Relaxed structures: Pmmn Cu3Al(021) on P6/mmm YSi2(10-11)

1 cell of Cu3Al(021) on 2 of YSi2(10-11), with [100] along [1-210]; the film is strained by +2.7% and −2.6% in the plane and −0.6% along its normal. The learned potential PET-MAD placed the film on the substrate, for up to three pairs of terminations. DFT then relaxed up to 6 Å on each side of the interface, with the rest of the substrate held and the rest of the film rigid, and the same atoms of each slab alone.

The interface (12 Al, 36 Cu, 20 Si and 10 Y atoms), relaxed in r2SCAN+rVV10:
78
Lattice="4.0667 0 0 0 10.622 0 0 0 38.4" pbc="T T F"
Si 2.034 3.542 6.784
Si 0 8.853 6.784
Y 4.061 1.392 7.494
Y 2.027 6.703 7.494
Si 0.002 4.451 7.603
Si 2.035 9.762 7.603
Si 2.034 0.495 9.558
Si 0.001 5.806 9.558
Y 2.036 3.59 9.97
Y 0.003 8.901 9.97
Si 0.003 1.317 10.406
Si 2.037 6.628 10.406
Si 0 2.906 12.143
Si 2.033 8.217 12.143
Y 2.033 0.64 12.582
Y 0 5.951 12.582
Si 2.033 3.685 13.022
Si 0 8.996 13.022
Si 0.002 10.57 14.723
Si 2.035 5.257 14.766
Y 0.001 2.982 15.092
Y 2.035 8.267 15.243
Si 2.035 0.715 15.573
Si 0.002 6.03 15.782
Si 2.036 2.319 17.217
Y 0.003 0.011 17.611
Si 0.004 7.586 17.592
Y 2.038 5.248 17.895
Si 0.003 2.807 18.385
Si 2.039 8.801 18.749
Al 0.008 6.64 20.103
Cu 0.008 1.372 20.25
Cu 0.009 4.13 20.193
Cu 0.008 9.261 20.187
Cu 2.042 10.614 20.65
Al 2.042 2.75 20.792
Cu 2.042 5.336 20.897
Cu 2.042 7.906 20.876
Al 0.009 10.62 22.328
Cu 0.009 2.725 22.375
Cu 0.009 5.328 22.391
Cu 0.009 7.966 22.364
Cu 2.043 1.346 22.965
Cu 2.042 9.314 23.003
Cu 2.042 3.993 23.07
Al 2.042 6.663 23.083
Cu 0.01 1.362 24.541
Cu 0.009 9.309 24.546
Al 0.009 4.013 24.592
Cu 0.009 6.672 24.577
Al 2.042 0.028 25.241
Cu 2.043 2.665 25.238
Cu 2.042 5.328 25.244
Cu 2.043 7.984 25.25
Cu 0.009 0.047 26.77
Cu 0.011 2.7 26.773
Cu 0.009 5.362 26.779
Al 0.009 8.001 26.778
Cu 2.044 1.362 27.42
Al 2.042 4.029 27.419
Cu 2.043 6.667 27.428
Cu 2.042 9.333 27.423
Cu 0.009 9.335 28.944
Al 0.009 1.35 28.956
Cu 0.008 4.028 28.959
Cu 0.01 6.644 28.966
Cu 2.042 0.03 29.572
Cu 2.041 2.686 29.578
Cu 2.042 5.34 29.586
Al 2.042 8.003 29.604
Cu 0.007 0.024 31.169
Cu 0.008 2.683 31.167
Cu 0.007 8.002 31.151
Al 0.006 5.329 31.256
Cu 2.04 3.993 31.687
Cu 2.04 6.687 31.721
Cu 2.04 9.333 31.708
Al 2.039 1.357 31.763

The strained slab of Pmmn Cu3Al(021) alone (12 Al and 36 Cu atoms), relaxed in r2SCAN+rVV10:
48
Lattice="4.0667 0 0 0 10.622 0 0 0 25.6" pbc="T T F"
Al 0.013 6.664 7.034
Cu 0.013 1.315 7.051
Cu 0.013 4.003 7.092
Cu 0.013 9.315 7.077
Al 2.046 2.679 7.494
Cu 2.046 0.011 7.63
Cu 2.046 5.32 7.598
Cu 2.046 7.993 7.62
Al 0.013 0.01 9.165
Cu 0.014 2.677 9.182
Cu 0.013 5.322 9.185
Cu 0.013 7.987 9.219
Cu 2.047 1.374 9.822
Cu 2.047 3.98 9.809
Al 2.047 6.651 9.811
Cu 2.047 9.296 9.844
Cu 0.014 1.345 11.362
Al 0.014 3.99 11.353
Cu 0.014 6.652 11.366
Cu 0.014 9.304 11.367
Al 2.047 0.014 12.03
Cu 2.048 2.651 12.027
Cu 2.046 5.315 12.034
Cu 2.048 7.97 12.039
Cu 0.014 0.033 13.559
Cu 0.015 2.687 13.563
Cu 0.013 5.349 13.569
Al 0.014 7.987 13.567
Cu 2.049 1.349 14.21
Al 2.047 4.015 14.208
Cu 2.047 6.654 14.217
Cu 2.046 9.32 14.213
Al 0.013 1.337 15.746
Cu 0.013 4.014 15.748
Cu 0.013 9.322 15.734
Cu 0.015 6.631 15.756
Cu 2.047 0.017 16.362
Cu 2.046 2.673 16.368
Cu 2.047 5.327 16.376
Al 2.046 7.99 16.394
Cu 0.012 7.989 17.94
Cu 0.012 0.01 17.958
Cu 0.012 2.67 17.957
Al 0.011 5.315 18.045
Cu 2.045 3.98 18.477
Cu 2.044 6.674 18.511
Cu 2.045 9.32 18.498
Al 2.044 1.343 18.552
